Relaxed structures from a DFT study of O on P's site at the coherent twin boundary on (111) in InP (F-43m); a rotation twin

They can include metastable forms, forms that only their symmetry keeps from distorting, and reference structures, such as a clean host or a free molecule. Many lattices were held, and may come from another functional. Learned potentials proposed many of the starting structures, and made any amorphous part.

A periodic cell with the fault and a point defect at one site (120 In, 1 O and 119 P atoms, charge +1), relaxed in r2SCAN:
240
Lattice="12.6145 -7.283 0 0 14.566 0 0 0 34.3467" pbc="T T T"
In 10.526 -3.651 0.02
In 0.004 0.001 0.006
In 4.201 0.001 0.006
In 2.103 3.636 0.006
In 6.293 3.632 0.02
In 2.103 10.939 0.02
P 10.539 -3.658 2.612
P 6.314 -3.646 2.57
P 0.001 0 2.595
P 4.204 0 2.595
P 8.417 -0.004 2.57
P 2.103 3.64 2.595
P 6.281 3.625 2.612
P 10.506 3.637 2.569
P 0 7.29 2.569
P 4.205 7.29 2.569
P 8.403 7.279 2.57
P 2.102 10.955 2.612
In 6.317 -1.22 3.416
In 10.519 -1.215 3.426
In 8.405 2.422 3.426
In 12.612 2.434 3.426
In 2.103 6.079 3.416
In 6.301 6.068 3.426
In 10.503 6.063 3.416
In 4.208 9.717 3.426
In 8.414 9.705 3.426
In 2.103 -1.179 3.486
In 0.031 2.41 3.485
In 4.175 2.41 3.485
P 6.32 -1.221 5.992
P 10.519 -1.212 6.006
P 8.408 2.422 6.006
P 12.611 2.433 6.006
P 2.103 6.084 5.992
P 6.301 6.071 6.006
P 10.5 6.062 5.992
P 4.21 9.716 6.006
P 8.412 9.705 6.006
P 2.103 -1.176 6.103
P 0.033 2.409 6.102
P 4.173 2.409 6.102
In 4.225 -2.427 6.86
In 8.42 -2.433 6.858
In 6.317 1.197 6.86
In 10.513 1.215 6.869
In 0.011 4.873 6.86
In 4.195 4.872 6.86
In 8.4 4.85 6.858
In 12.596 4.856 6.86
In 2.103 8.508 6.858
In 6.308 8.497 6.869
In 10.503 8.48 6.86
In 2.103 1.215 7.086
P 10.598 -6.091 9.438
P 8.431 -2.438 9.44
P 4.183 -2.341 9.438
O 2.103 1.217 9.442
P 6.222 1.192 9.438
P 0.063 4.794 9.438
P 4.143 4.794 9.438
P 8.389 4.845 9.44
P 2.103 8.522 9.44
P 0.023 12.225 9.438
P 10.512 1.215 9.452
P 6.308 8.498 9.452
In 2.103 -1.012 10.219
In 0.176 2.328 10.218
In 4.03 2.328 10.218
In 8.455 -4.871 10.298
In 6.332 -1.226 10.313
In 10.549 -1.243 10.298
In 8.364 2.412 10.298
In 6.27 6.039 10.298
In 2.103 6.098 10.313
In 10.488 6.057 10.313
In 0.008 9.759 10.298
In 4.197 9.759 10.299
P 2.103 -1.146 12.797
P 0.058 2.397 12.796
P 4.148 2.396 12.796
P 6.314 -1.216 12.878
P 10.53 -1.216 12.864
P 8.398 2.417 12.864
P 12.61 2.446 12.864
P 2.103 6.078 12.878
P 6.291 6.067 12.864
P 10.507 6.067 12.878
P 4.21 9.729 12.864
P 8.422 9.7 12.864
In 10.545 -3.658 13.677
In 6.322 -3.643 13.734
In 4.21 -0.001 13.736
In 8.42 -0.009 13.734
In 2.103 3.649 13.735
In 6.275 3.625 13.677
In 10.499 3.64 13.734
In 0.005 7.298 13.734
In 4.201 7.298 13.734
In 8.401 7.274 13.734
In 12.61 7.282 13.735
In 2.103 10.963 13.677
P 10.533 -3.652 16.259
P 6.314 -3.642 16.301
P 0.002 0.002 16.299
P 4.204 0.002 16.3
P 8.416 -0.003 16.301
P 2.103 3.642 16.299
P 6.287 3.631 16.259
P 10.506 3.641 16.301
P 0.001 7.292 16.301
P 4.204 7.292 16.301
P 8.404 7.28 16.301
P 2.103 10.95 16.259
In 8.429 -2.437 17.146
In 8.391 4.846 17.146
In 2.103 8.52 17.146
In 10.51 -6.069 17.157
In 4.207 -2.428 17.157
In 2.103 1.215 17.167
In 6.31 1.214 17.157
In 10.512 1.215 17.169
In 0 4.859 17.157
In 4.206 4.86 17.157
In 12.613 4.855 17.157
In 6.307 8.498 17.169
P 10.512 -6.068 19.729
P 4.204 -2.427 19.729
P 8.418 -2.432 19.722
P 2.102 1.214 19.736
P 6.307 1.215 19.729
P 10.512 1.214 19.739
P 0 4.856 19.729
P 4.205 4.856 19.729
P 8.402 4.851 19.722
P 2.103 8.507 19.722
P 6.307 8.497 19.739
P 0.001 12.139 19.729
In 8.411 -4.855 20.597
In 2.102 -1.214 20.596
In 6.312 -1.216 20.585
In 10.513 -1.214 20.597
In -0.001 2.429 20.596
In 4.205 2.429 20.596
In 8.408 2.428 20.597
In 2.102 6.075 20.585
In 6.306 6.069 20.597
In 10.507 6.067 20.585
In 0 9.712 20.597
In 4.204 9.712 20.597
P 8.41 -4.857 23.17
P 2.102 -1.214 23.169
P 6.309 -1.216 23.161
P 10.512 -1.215 23.17
P 0 2.427 23.169
P 4.204 2.427 23.169
P 8.408 2.426 23.17
P 2.102 6.07 23.16
P 6.306 6.067 23.17
P 10.51 6.067 23.161
P 0 9.711 23.17
P 4.204 9.711 23.17
In 6.308 -3.642 24.033
In 10.512 -3.643 24.035
In 4.207 -0.003 24.032
In 8.409 -0.003 24.033
In 2.102 3.643 24.032
In 6.306 3.64 24.035
In 10.511 3.641 24.033
In 0.001 7.282 24.033
In 4.203 7.282 24.033
In 8.41 7.28 24.034
In 12.612 7.281 24.032
In 2.102 10.924 24.034
P 6.308 -3.643 26.616
P 10.513 -3.644 26.616
P 4.207 -0.003 26.616
P 8.409 -0.003 26.617
P 2.102 3.642 26.616
P 6.306 3.639 26.616
P 10.511 3.64 26.616
P 0.001 7.281 26.616
P 4.204 7.281 26.616
P 8.409 7.28 26.617
P 12.612 7.28 26.616
P 2.102 10.924 26.616
In 2.102 -1.215 27.472
In 6.309 -1.217 27.479
In 10.513 -1.217 27.473
In 0.001 2.425 27.472
In 4.204 2.425 27.472
In 8.408 2.425 27.473
In 2.102 6.069 27.479
In 6.306 6.066 27.473
In 10.511 6.066 27.479
In 0 9.71 27.472
In 4.205 9.71 27.472
In 8.411 9.708 27.473
P 6.311 -1.218 30.059
P 10.514 -1.218 30.051
P 0.001 2.425 30.051
P 4.204 2.425 30.052
P 8.407 2.424 30.051
P 2.102 6.071 30.059
P 6.305 6.065 30.051
P 10.508 6.065 30.059
P 0 9.711 30.051
P 4.204 9.711 30.051
P 8.412 9.707 30.051
P 2.102 13.35 30.051
In 10.514 -6.071 30.911
In 4.204 -2.428 30.911
In 8.416 -2.433 30.914
In 2.102 1.211 30.909
In 6.305 1.212 30.911
In 10.512 1.212 30.902
In 8.403 4.85 30.913
In 0.001 4.852 30.911
In 4.204 4.852 30.911
In 2.102 8.502 30.913
In 6.307 8.495 30.902
In 0.001 12.138 30.911
P 4.205 -2.426 33.495
P 8.423 -2.437 33.497
P 2.102 1.212 33.491
P 6.305 1.21 33.495
P 10.512 1.212 33.48
P 8.396 4.846 33.497
P 0.003 4.853 33.495
P 4.202 4.853 33.495
P 2.102 8.511 33.497
P 6.307 8.495 33.48
P 10.515 8.493 33.495
P -0.001 12.14 33.495
In 6.311 -3.644 34.336
In 8.413 -0.004 34.336
In 10.508 3.639 34.336
In 0.001 7.286 34.336
In 4.204 7.286 34.336
In 8.406 7.279 34.336

A periodic cell with the fault and a point defect at one site (120 In, 1 O and 119 P atoms, charge +1), relaxed in r2SCAN:
240
Lattice="12.6145 -7.283 0 0 14.566 0 0 0 34.3467" pbc="T T T"
In 4.204 0.037 0.043
In 2.134 3.624 0.043
In 6.275 3.624 0.044
P 6.311 -3.64 2.573
P 10.511 -3.644 2.573
P 0 0 2.566
P 8.41 0 2.566
P 10.513 3.638 2.573
P 0.002 7.286 2.573
P 4.205 7.284 2.566
P 8.408 7.286 2.573
P 2.1 10.926 2.573
P 4.205 0.045 2.658
P 2.141 3.619 2.658
P 6.269 3.619 2.658
In 8.41 -4.855 3.437
In 12.609 -4.858 3.42
In 6.313 -1.217 3.42
In 10.512 -1.214 3.414
In 8.416 2.425 3.421
In 2.102 6.076 3.42
In 6.308 6.076 3.42
In 10.512 6.069 3.414
In 0.001 9.711 3.437
In 4.205 9.711 3.414
In 2.097 13.349 3.42
In 4.205 2.428 3.654
P 8.411 -4.855 6.013
P 10.497 -1.204 5.988
P 2.156 -1.144 5.992
P 6.255 -1.145 5.992
P 0.087 2.44 5.992
O 4.208 2.427 6.013
P 8.324 2.44 5.992
P 2.136 5.99 5.992
P 6.276 5.99 5.992
P 10.529 6.079 5.988
P 0 9.712 6.014
P 4.206 9.693 5.988
In 2.28 1.316 6.798
In 6.131 1.316 6.797
In 4.206 4.656 6.799
In 10.558 -6.059 6.863
In 8.38 -2.393 6.863
In 12.598 -2.417 6.855
In 10.468 1.224 6.863
In 8.428 4.866 6.855
In 2.118 8.455 6.863
In 6.294 8.454 6.863
In 4.206 12.119 6.854
In 0.031 12.174 6.863
P 10.525 -6.064 9.435
P 8.4 -2.42 9.435
P 12.603 -2.42 9.427
P 2.157 1.245 9.38
P 6.254 1.245 9.38
P 10.501 1.219 9.435
P 4.206 4.793 9.381
P 8.422 4.862 9.427
P 2.105 8.484 9.435
P 6.306 8.484 9.435
P 0.012 12.147 9.435
P 4.205 12.125 9.427
In 8.41 -4.855 10.288
In 2.118 -1.198 10.267
In 6.293 -1.198 10.267
In 10.503 -1.208 10.3
In 0.022 2.433 10.267
In 8.389 2.433 10.267
In 2.109 6.049 10.268
In 6.302 6.049 10.268
In 10.522 6.075 10.3
In 0.001 9.711 10.288
In 4.205 9.7 10.3
In 4.206 2.427 10.377
P 2.105 -1.201 12.843
P 6.307 -1.201 12.843
P 0.013 2.423 12.843
P 8.399 2.423 12.843
P 2.114 6.062 12.843
P 6.299 6.062 12.843
P 8.411 -4.855 12.858
P 10.514 -1.214 12.867
P 4.206 2.428 12.92
P 10.513 6.069 12.866
P 0.001 9.711 12.858
P 4.206 9.711 12.867
In 6.31 -3.633 13.715
In 10.52 -3.647 13.715
In 0.002 0.001 13.725
In 4.206 -0.013 13.742
In 8.409 0.001 13.725
In 2.092 3.648 13.742
In 6.32 3.648 13.742
In 10.506 3.635 13.715
In 0.01 7.28 13.716
In 4.206 7.281 13.725
In 8.402 7.28 13.715
In 2.102 10.933 13.715
P 6.308 -3.638 16.29
P 10.516 -3.643 16.29
P 0.001 0 16.297
P 4.205 -0.004 16.31
P 8.41 0 16.297
P 2.1 3.643 16.31
P 6.311 3.643 16.31
P 10.51 3.639 16.29
P 0.004 7.281 16.29
P 4.206 7.283 16.297
P 8.407 7.281 16.29
P 2.103 10.928 16.29
In 8.412 -2.43 17.156
In 12.611 -2.426 17.167
In 2.101 1.212 17.166
In 6.309 1.213 17.166
In 10.515 1.213 17.156
In 4.205 4.857 17.166
In 8.414 4.857 17.166
In 12.613 4.853 17.156
In 2.102 8.499 17.156
In 6.308 8.499 17.156
In 10.51 8.496 17.156
In 4.205 12.134 17.166
P 10.511 -6.07 19.732
P 8.411 -2.429 19.732
P 12.613 -2.427 19.74
P 2.102 1.213 19.739
P 6.308 1.213 19.739
P 10.513 1.213 19.732
P 4.205 4.856 19.739
P 8.411 4.856 19.74
P 2.102 8.498 19.732
P 6.308 8.498 19.732
P -0.001 12.137 19.732
P 4.205 12.136 19.74
In 8.41 -4.856 20.596
In 12.613 -4.857 20.597
In 6.309 -1.215 20.597
In 10.51 -1.213 20.598
In 4.205 2.427 20.599
In 8.412 2.427 20.597
In 2.102 6.071 20.597
In 6.308 6.071 20.597
In 10.514 6.07 20.598
In 0 9.71 20.596
In 4.205 9.708 20.598
In 2.101 13.35 20.597
P 8.409 -4.856 23.173
P 2.1 -1.214 23.174
P 6.308 -1.214 23.174
P 10.511 -1.214 23.174
P -0.001 2.426 23.173
P 4.204 2.427 23.174
P 8.41 2.426 23.174
P 2.103 6.07 23.173
P 6.306 6.07 23.173
P 10.513 6.069 23.174
P -0.001 9.71 23.173
P 4.204 9.709 23.174
In 6.306 -3.642 24.036
In 10.512 -3.642 24.036
In 4.204 -0.001 24.035
In 8.41 -0.001 24.041
In 2.101 3.642 24.035
In 6.307 3.642 24.035
In 10.511 3.641 24.036
In -0.001 7.282 24.036
In 4.204 7.283 24.041
In 8.409 7.282 24.036
In 12.613 7.282 24.041
In 2.102 10.924 24.036
P 6.306 -3.64 26.621
P 10.513 -3.642 26.621
P 4.204 0 26.62
P 8.412 -0.002 26.628
P 2.101 3.642 26.62
P 6.307 3.642 26.62
P 10.51 3.641 26.621
P 0.001 7.282 26.621
P 4.204 7.287 26.628
P 8.408 7.282 26.621
P 12.611 7.281 26.628
P 2.102 10.926 26.621
In 8.409 -4.855 27.471
In 2.103 -1.213 27.478
In 6.306 -1.213 27.478
In 10.517 -1.217 27.482
In 0.001 2.428 27.478
In 4.204 2.428 27.472
In 8.408 2.428 27.478
In 2.102 6.068 27.478
In 6.306 6.068 27.478
In 10.506 6.066 27.482
In 0 9.711 27.471
In 4.204 9.717 27.482
P 8.409 -4.855 30.049
P -0.001 9.711 30.049
P 2.101 -1.212 30.06
P 6.307 -1.211 30.06
P 10.524 -1.221 30.064
P 0.001 2.426 30.06
P 4.204 2.428 30.054
P 8.407 2.427 30.06
P 2.104 6.069 30.06
P 6.305 6.069 30.06
P 10.498 6.062 30.064
P 4.204 9.726 30.065
In 4.204 -2.412 30.933
In 8.413 -2.428 30.904
In 2.105 1.216 30.913
In 6.304 1.216 30.913
In 10.514 1.211 30.904
In 0.013 4.848 30.932
In 8.396 4.848 30.933
In 4.204 4.852 30.913
In 12.61 4.855 30.904
In 2.103 8.501 30.904
In 6.306 8.501 30.904
In 10.509 8.494 30.904
P 4.204 -2.397 33.524
P 8.415 -2.429 33.484
P 2.102 1.215 33.501
P 6.306 1.215 33.501
P 10.516 1.21 33.484
P 0.025 4.841 33.524
P 8.383 4.84 33.524
P 4.204 4.855 33.501
P 12.608 4.853 33.485
P 2.103 8.503 33.485
P 6.306 8.503 33.485
P 10.507 8.493 33.484
In 6.31 -3.636 34.339
In 10.515 -3.646 34.339
In 8.414 -0.003 34.335
In 10.508 3.637 34.339
In 0.006 7.283 34.339
In 4.205 7.29 34.335
In 8.403 7.283 34.339
In 12.609 7.28 34.335
In 2.099 10.93 34.339

A periodic cell with the fault and a point defect at one site (120 In, 1 O and 119 P atoms, charge +1), relaxed in r2SCAN:
240
Lattice="12.6145 -7.283 0 0 14.566 0 0 0 34.3467" pbc="T T T"
In 6.308 -3.639 -0.002
In 10.516 -3.645 -0.003
In 10.51 3.638 -0.002
In 0.004 7.281 -0.002
In 8.407 7.281 -0.002
In 2.102 10.927 -0.002
P 6.308 -3.634 2.58
P 10.52 -3.648 2.58
P 4.205 -0.003 2.577
P 8.411 -0.002 2.576
P 2.102 3.641 2.578
P 6.309 3.641 2.577
P 10.505 3.635 2.58
P 0.008 7.278 2.58
P 4.205 7.283 2.576
P 8.402 7.278 2.58
P 2.102 10.932 2.58
P -0.001 14.564 2.576
In 8.41 -4.856 3.424
In 2.101 -1.206 3.442
In 6.31 -1.206 3.442
In 10.515 -1.217 3.425
In 0.007 2.42 3.442
In 4.205 2.426 3.418
In 8.403 2.42 3.442
In 2.112 6.065 3.442
In 6.299 6.065 3.442
In 10.51 6.067 3.425
In 0 9.71 3.424
In 4.205 9.713 3.425
P 8.41 -4.856 6.005
P 2.104 -1.197 6.03
P 6.306 -1.197 6.03
P 10.513 -1.215 6.005
P 0.017 2.419 6.03
P 4.205 2.427 6.006
P 8.393 2.419 6.03
P 2.118 6.058 6.03
P 6.292 6.058 6.03
P 10.512 6.068 6.005
P 0 9.709 6.005
P 4.205 9.71 6.005
In 10.514 -6.07 6.86
In 8.409 -2.428 6.86
In 2.13 1.228 6.913
In 6.28 1.228 6.914
In 10.511 1.213 6.86
In 4.205 4.823 6.914
In -0.001 4.855 6.862
In 8.411 4.855 6.862
In 2.103 8.495 6.86
In 6.308 8.495 6.86
In 0.001 12.138 6.86
In 4.205 12.136 6.862
P 4.205 -2.428 9.447
P 8.411 -2.429 9.448
P 10.512 1.212 9.448
P 0 4.855 9.447
P 8.409 4.855 9.447
P 12.613 4.854 9.448
P 2.103 8.498 9.448
P 6.306 8.498 9.448
P 10.511 8.495 9.447
P 2.14 1.235 9.533
P 6.268 1.235 9.534
P 4.205 4.811 9.534
In 8.41 -4.856 10.304
In 12.607 -4.855 10.295
In 6.31 -1.222 10.295
In 10.513 -1.216 10.297
In 8.417 2.428 10.295
In 2.098 6.074 10.295
In 6.312 6.075 10.295
In 10.51 6.068 10.297
In -0.001 9.709 10.304
In 4.204 9.712 10.297
In 2.099 13.344 10.295
In 4.204 2.426 10.523
P 8.41 -4.856 12.881
P 10.528 -1.223 12.872
P 2.132 -1.135 12.867
P 6.278 -1.134 12.867
P 0.084 2.413 12.867
O 4.203 2.427 12.877
P 8.326 2.414 12.867
P 2.157 6.003 12.867
P 6.254 6.004 12.867
P 10.497 6.06 12.872
P 0 9.71 12.881
P 4.205 9.728 12.872
In 10.554 -3.655 13.732
In 6.298 -3.599 13.732
In 8.425 -0.009 13.736
In 4.204 0.199 13.66
In 2.275 3.541 13.66
In 6.135 3.542 13.66
In 10.47 3.628 13.732
In 0.033 7.252 13.732
In 4.205 7.301 13.735
In 8.377 7.252 13.732
In 12.599 7.274 13.736
In 2.112 10.967 13.731
P 4.205 0.066 16.235
P 2.159 3.609 16.235
P 6.251 3.609 16.236
P 10.523 -3.653 16.297
P 6.313 -3.626 16.297
P 8.415 -0.002 16.304
P 10.502 3.63 16.298
P 0.016 7.28 16.297
P 4.205 7.288 16.304
P 8.395 7.28 16.298
P 12.611 7.281 16.304
P 2.098 10.94 16.297
In 4.205 -2.393 17.111
In 0.03 4.838 17.111
In 8.38 4.839 17.111
In 8.422 -2.428 17.166
In 2.096 1.211 17.172
In 6.314 1.211 17.171
In 10.519 1.204 17.166
In 4.205 4.863 17.172
In 12.602 4.855 17.166
In 2.109 8.508 17.166
In 6.302 8.508 17.166
In 10.506 8.487 17.166
P 4.205 -2.404 19.693
P 8.416 -2.429 19.734
P 2.104 1.215 19.735
P 6.307 1.215 19.734
P 10.517 1.21 19.734
P 0.02 4.844 19.693
P 8.39 4.845 19.693
P 4.205 4.855 19.735
P 12.608 4.854 19.734
P 2.104 8.504 19.734
P 6.306 8.504 19.734
P 10.508 8.493 19.734
In 8.41 -4.855 20.601
In 12.612 -4.855 20.591
In 6.309 -1.215 20.591
In 10.53 -1.223 20.58
In 4.205 2.428 20.6
In 8.413 2.428 20.591
In 2.101 6.073 20.591
In 6.309 6.073 20.591
In 10.495 6.06 20.58
In 0 9.711 20.601
In 4.205 9.732 20.58
In 2.101 13.35 20.591
P 8.41 -4.855 23.17
P 2.104 -1.214 23.162
P 6.307 -1.214 23.162
P 10.52 -1.218 23.154
P 0.001 2.429 23.162
P 4.206 2.428 23.169
P 8.41 2.429 23.162
P 2.102 6.069 23.162
P 6.308 6.069 23.162
P 10.505 6.065 23.154
P 0.001 9.711 23.17
P 4.205 9.72 23.154
In 6.307 -3.641 24.034
In 10.514 -3.641 24.034
In 4.205 -0.001 24.034
In 8.415 -0.002 24.022
In 2.102 3.642 24.034
In 6.308 3.642 24.034
In 10.512 3.641 24.034
In 0.001 7.282 24.034
In 4.205 7.289 24.021
In 8.409 7.282 24.034
In 12.61 7.28 24.022
In 2.103 10.925 24.034
P 6.307 -3.641 26.613
P 10.513 -3.641 26.613
P 4.205 -0.001 26.614
P 8.412 -0.001 26.605
P 2.102 3.642 26.613
P 6.308 3.642 26.614
P 10.512 3.641 26.613
P 0.001 7.282 26.613
P 4.205 7.285 26.604
P 8.41 7.282 26.613
P 2.103 10.925 26.613
P -0.001 14.565 26.605
In 8.41 -4.855 27.471
In 2.101 -1.213 27.472
In 6.31 -1.213 27.472
In 10.512 -1.214 27.472
In 0 2.425 27.472
In 4.205 2.427 27.472
In 8.41 2.426 27.472
In 2.105 6.07 27.471
In 6.306 6.071 27.472
In 10.513 6.069 27.472
In 0.001 9.711 27.471
In 4.206 9.71 27.472
P 8.41 -4.856 30.048
P 2.102 -1.214 30.048
P 6.309 -1.214 30.048
P 10.512 -1.214 30.048
P 0 2.426 30.048
P 4.205 2.427 30.048
P 8.411 2.426 30.048
P 2.104 6.069 30.048
P 6.307 6.069 30.048
P 10.513 6.069 30.048
P 0 9.71 30.048
P 4.205 9.71 30.048
In 10.512 -6.07 30.907
In 4.206 -2.428 30.904
In 8.411 -2.429 30.908
In 2.103 1.213 30.907
In 6.308 1.213 30.907
In 10.514 1.213 30.908
In 0.001 4.854 30.905
In 4.205 4.855 30.907
In 8.41 4.854 30.905
In 2.103 8.497 30.907
In 6.308 8.497 30.907
In 0 12.137 30.907
P 4.205 -2.428 33.484
P 8.413 -2.43 33.487
P 2.103 1.213 33.486
P 6.308 1.213 33.486
P 10.515 1.211 33.487
P 0.001 4.854 33.484
P 4.205 4.854 33.486
P 8.41 4.854 33.484
P 12.612 4.853 33.487
P 2.103 8.499 33.487
P 6.307 8.499 33.487
P 10.51 8.494 33.487
In 0 -0.001 34.341
In 4.205 -0.002 34.341
In 8.41 -0.001 34.341
In 2.102 3.641 34.342
In 6.309 3.641 34.341
In 4.205 7.282 34.341

A periodic cell with the fault and a point defect at one site (120 In, 1 O and 119 P atoms, charge +1), relaxed in r2SCAN:
240
Lattice="12.6145 -7.283 0 0 14.566 0 0 0 34.3467" pbc="T T T"
In 8.41 0 -0.002
In 4.205 7.283 -0.002
In 0 0 0.216
P 10.543 -3.721 2.559
P 6.292 -3.633 2.563
O 0.001 -0.002 2.573
P 4.121 0.013 2.559
P 8.41 0 2.575
P 2.072 3.561 2.559
P 6.323 3.65 2.562
P 10.566 3.708 2.559
P 0 7.265 2.563
P 4.205 7.283 2.575
P 8.494 7.296 2.559
P 2.049 10.99 2.559
In 8.395 -4.847 3.425
In 10.523 -1.258 3.424
In 6.265 -1.201 3.424
In 1.93 -1.114 3.355
In 0 2.227 3.355
In 4.221 2.436 3.425
In 8.443 2.459 3.424
In 2.093 6.025 3.424
In 6.351 6.082 3.424
In 10.686 6.169 3.354
In 0 9.693 3.425
In 4.173 9.741 3.424
P 2.046 -1.181 5.93
P 0 2.361 5.93
P 10.57 6.102 5.929
P 8.407 -4.854 5.992
P 6.297 -1.202 5.989
P 10.508 -1.229 5.989
P 4.208 2.429 5.993
P 8.426 2.431 5.989
P 2.108 6.054 5.989
P 6.318 6.081 5.989
P 0.001 9.707 5.993
P 4.19 9.714 5.989
In 4.176 -2.41 6.807
In 0.001 4.821 6.807
In 8.44 4.873 6.807
In 10.506 -6.066 6.871
In 8.397 -2.429 6.86
In 2.11 1.218 6.871
In 6.313 1.226 6.86
In 10.521 1.203 6.86
In 4.219 4.854 6.86
In 2.095 8.486 6.86
In 6.303 8.509 6.86
In 0.001 12.131 6.871
P 10.512 -6.068 9.44
P 4.188 -2.418 9.395
P 8.403 -2.426 9.433
P 2.105 1.215 9.44
P 6.313 1.22 9.434
P 10.516 1.207 9.434
P 0.001 4.836 9.395
P 4.213 4.857 9.434
P 8.428 4.866 9.395
P 2.1 8.49 9.434
P 6.303 8.503 9.433
P 0.001 12.137 9.44
In 8.405 -4.852 10.298
In 2.102 -1.213 10.303
In 6.295 -1.213 10.283
In 10.518 -1.226 10.283
In 0.001 2.427 10.302
In 4.211 2.431 10.298
In 8.418 2.439 10.283
In 2.097 6.057 10.283
In 6.321 6.07 10.283
In 10.514 6.07 10.303
In 0.001 9.705 10.299
In 4.198 9.721 10.283
P 8.41 -4.854 12.869
P 2.104 -1.214 12.871
P 6.304 -1.214 12.856
P 10.517 -1.217 12.856
P 0.001 2.429 12.871
P 4.207 2.429 12.869
P 8.412 2.434 12.857
P 2.1 6.066 12.856
P 6.314 6.068 12.857
P 10.513 6.07 12.872
P 0.001 9.711 12.869
P 4.205 9.716 12.856
In 6.306 -3.64 13.728
In 10.512 -3.64 13.732
In 0.001 0.001 13.733
In 4.208 0.001 13.732
In 8.411 0.001 13.713
In 2.105 3.643 13.732
In 6.31 3.643 13.729
In 10.513 3.64 13.733
In 0.001 7.281 13.728
In 4.206 7.283 13.713
In 8.409 7.284 13.732
In 2.104 10.923 13.732
P 6.308 -3.64 16.303
P 10.513 -3.64 16.305
P 0.001 0.001 16.306
P 4.207 0.001 16.306
P 8.411 0.001 16.292
P 2.104 3.643 16.306
P 6.309 3.643 16.303
P 10.513 3.641 16.306
P 0.001 7.283 16.303
P 4.206 7.284 16.292
P 8.41 7.284 16.306
P 2.104 10.924 16.306
In 10.513 -6.068 17.166
In 4.206 -2.427 17.166
In 8.41 -2.424 17.163
In 2.104 1.215 17.166
In 6.311 1.214 17.163
In 10.511 1.212 17.163
In 0.001 4.856 17.166
In 4.207 4.858 17.163
In 8.411 4.856 17.166
In 2.105 8.495 17.163
In 6.305 8.497 17.163
In 0.001 12.138 17.166
P 10.513 -6.068 19.742
P 4.205 -2.427 19.743
P 8.41 -2.425 19.741
P 2.103 1.214 19.742
P 6.31 1.214 19.741
P 10.511 1.213 19.741
P 0.001 4.856 19.743
P 4.206 4.858 19.741
P 8.41 4.856 19.743
P 2.104 8.496 19.741
P 6.306 8.497 19.741
P 0.001 12.139 19.742
In 8.409 -4.854 20.597
In 2.103 -1.213 20.601
In 6.307 -1.214 20.603
In 10.513 -1.214 20.603
In 0 2.428 20.601
In 4.206 2.429 20.597
In 8.41 2.429 20.603
In 2.102 6.069 20.603
In 6.308 6.069 20.603
In 10.512 6.07 20.601
In 0 9.71 20.597
In 4.205 9.712 20.603
P 8.411 -4.856 23.176
P 2.102 -1.213 23.179
P 6.306 -1.215 23.181
P 10.514 -1.214 23.181
P 0 2.428 23.179
P 4.203 2.427 23.176
P 8.409 2.43 23.181
P 2.1 6.069 23.181
P 6.309 6.068 23.181
P 10.512 6.07 23.179
P 0 9.713 23.176
P 4.206 9.713 23.181
In 6.312 -3.644 24.044
In 10.512 -3.643 24.041
In 0 0 24.038
In 4.203 0.001 24.041
In 8.409 0 24.035
In 2.102 3.64 24.041
In 6.302 3.639 24.044
In 10.513 3.643 24.041
In 0 7.289 24.044
In 4.204 7.283 24.035
In 8.411 7.284 24.041
In 2.101 10.926 24.041
P 6.32 -3.648 26.633
P 10.514 -3.642 26.63
P 0 0 26.626
P 4.202 -0.001 26.63
P 8.409 0 26.62
P 2.1 3.641 26.63
P 6.294 3.634 26.633
P 10.511 3.644 26.63
P 0 7.298 26.633
P 4.204 7.283 26.62
P 8.411 7.282 26.63
P 2.102 10.927 26.63
In 8.423 -4.862 27.499
In 2.099 -1.212 27.483
In 6.309 -1.216 27.472
In 10.513 -1.21 27.472
In 0 2.425 27.482
In 4.191 2.421 27.499
In 8.406 2.428 27.472
In 2.101 6.073 27.472
In 6.305 6.067 27.472
In 10.515 6.071 27.482
In 0 9.726 27.499
In 4.208 9.711 27.472
P 8.435 -4.87 30.09
P 2.102 -1.214 30.07
P 6.311 -1.218 30.052
P 10.513 -1.209 30.052
P -0.001 2.428 30.07
P 4.178 2.413 30.09
P 8.404 2.426 30.052
P 2.101 6.074 30.052
P 6.303 6.066 30.052
P 10.511 6.069 30.07
P 0 9.74 30.09
P 4.21 9.709 30.052
In 4.211 -2.431 30.904
In 8.415 -2.428 30.905
In 6.304 1.21 30.905
In 10.51 1.219 30.904
In 0 4.862 30.904
In 4.199 4.855 30.905
In 8.403 4.852 30.904
In 2.104 8.502 30.905
In 6.31 8.493 30.904
In 10.543 -6.087 30.956
In 2.071 1.196 30.957
In 0 12.174 30.956
P 4.205 -2.429 33.482
P 8.41 -2.427 33.485
P 6.308 1.212 33.485
P 10.51 1.213 33.485
P 0 4.856 33.482
P 4.204 4.856 33.485
P 8.409 4.854 33.482
P 2.104 8.496 33.485
P 6.306 8.495 33.485
P 10.55 -6.091 33.57
P 2.064 1.192 33.571
P 0 12.182 33.57
In 6.307 -3.642 34.333
In 10.51 -3.635 34.333
In 4.211 -0.002 34.333
In 2.104 3.648 34.334
In 6.307 3.641 34.333
In 10.507 3.636 34.333
In 0 7.283 34.333
In 8.403 7.281 34.333
In 2.107 10.919 34.333
